Relaxed structures from a DFT study of Ni on Ru's site in Ru (P63/mmc)

They can include metastable forms and reference structures, such as a clean host or a free molecule. Learned potentials proposed many of the starting structures, and made any amorphous part.

A periodic cell (NiRu95), relaxed in PBEsol:
96
Lattice="10.764 0 0 -5.382 9.3219 0 0 0 12.7418" pbc="T T T"
Ni 0.004 1.555 1.057
Ru 2.684 1.553 1.057
Ru 5.386 1.558 1.057
Ru 8.088 1.553 1.057
Ru -1.335 3.877 1.057
Ru 1.342 3.877 1.057
Ru 4.041 3.886 1.057
Ru 6.731 3.886 1.057
Ru -2.69 6.215 1.057
Ru 0.004 6.22 1.057
Ru 2.697 6.214 1.056
Ru 5.386 6.215 1.057
Ru -1.339 8.544 1.056
Ru 1.346 8.544 1.057
Ru -4.037 8.557 1.057
Ru 4.044 8.557 1.056
Ru 1.336 0.786 3.179
Ru 4.04 0.779 3.179
Ru 6.731 0.779 3.178
Ru 9.435 0.786 3.179
Ru 0.004 3.093 3.179
Ru 2.694 3.109 3.178
Ru 5.386 3.111 3.184
Ru 8.077 3.108 3.178
Ru -1.343 5.439 3.178
Ru 1.35 5.439 3.179
Ru 4.042 5.438 3.183
Ru 6.729 5.438 3.184
Ru -2.688 7.769 3.179
Ru 0.004 7.77 3.182
Ru 2.695 7.769 3.179
Ru 5.386 7.77 3.178
Ru 2.692 1.55 5.299
Ru 8.08 1.55 5.298
Ru 0.004 1.555 5.308
Ru 5.386 1.554 5.302
Ru -1.336 3.885 5.298
Ru 1.343 3.885 5.298
Ru 4.038 3.884 5.304
Ru 6.733 3.884 5.304
Ru -2.687 6.216 5.302
Ru 0.004 6.215 5.303
Ru 2.694 6.216 5.302
Ru 5.386 6.218 5.304
Ru -1.343 8.547 5.303
Ru 1.35 8.547 5.303
Ru -4.03 8.551 5.298
Ru 4.037 8.551 5.298
Ru 1.35 0.777 7.427
Ru 4.038 0.78 7.428
Ru 6.733 0.78 7.427
Ru 9.421 0.778 7.428
Ru 0.004 3.11 7.428
Ru 2.693 3.108 7.428
Ru 5.386 3.108 7.428
Ru 8.078 3.108 7.428
Ru -1.343 5.436 7.427
Ru 1.35 5.436 7.428
Ru 4.04 5.439 7.427
Ru 6.731 5.439 7.428
Ru -2.69 7.77 7.428
Ru 0.004 7.769 7.427
Ru 2.697 7.77 7.428
Ru 5.386 7.771 7.428
Ru 0.004 1.555 9.546
Ru 2.692 1.55 9.557
Ru 8.08 1.55 9.557
Ru 5.386 1.554 9.553
Ru -1.336 3.885 9.557
Ru 1.343 3.885 9.557
Ru 4.038 3.884 9.552
Ru 6.733 3.884 9.552
Ru -2.687 6.216 9.553
Ru 0.004 6.215 9.553
Ru 2.694 6.216 9.553
Ru 5.386 6.218 9.552
Ru -1.343 8.547 9.552
Ru 1.35 8.547 9.552
Ru -4.03 8.551 9.557
Ru 4.037 8.551 9.557
Ru 1.336 0.786 11.676
Ru 4.04 0.779 11.677
Ru 6.731 0.779 11.676
Ru 9.435 0.786 11.676
Ru 0.003 3.093 11.677
Ru 2.694 3.108 11.677
Ru 5.386 3.11 11.672
Ru 8.077 3.108 11.678
Ru -1.343 5.439 11.676
Ru 1.35 5.439 11.677
Ru 4.042 5.438 11.672
Ru 6.729 5.438 11.672
Ru -2.688 7.769 11.677
Ru 0.004 7.769 11.673
Ru 2.695 7.769 11.676
Ru 5.386 7.77 11.677
